Relaxed crystal structures

YInO3 (P63cm), relaxed in HSE06:
{"group": "P6_3cm", "cell": {"a": 6.278, "c": 12.247}, "sites": [["Y", "2a", 0, 0, 0], ["Y", "4b", "1/3", "2/3", 0.0349], ["In", "6c", 0.3334, 0, 0.2698], ["O", "2a", 0, 0, 0.3013], ["O", "4b", "1/3", "2/3", 0.2427], ["O", "6c", 0.3068, 0, 0.0987], ["O", "6c", 0.3613, 0, 0.4392]]}

InBO3 (R-3c), relaxed in HSE06:
{"group": "R-3c", "cell": {"a": 4.829, "c": 15.566}, "sites": [["In", "6b", 0, 0, 0], ["B", "6a", 0, 0, 0.25], ["O", "18e", 0.2844, 0, 0.25]]}
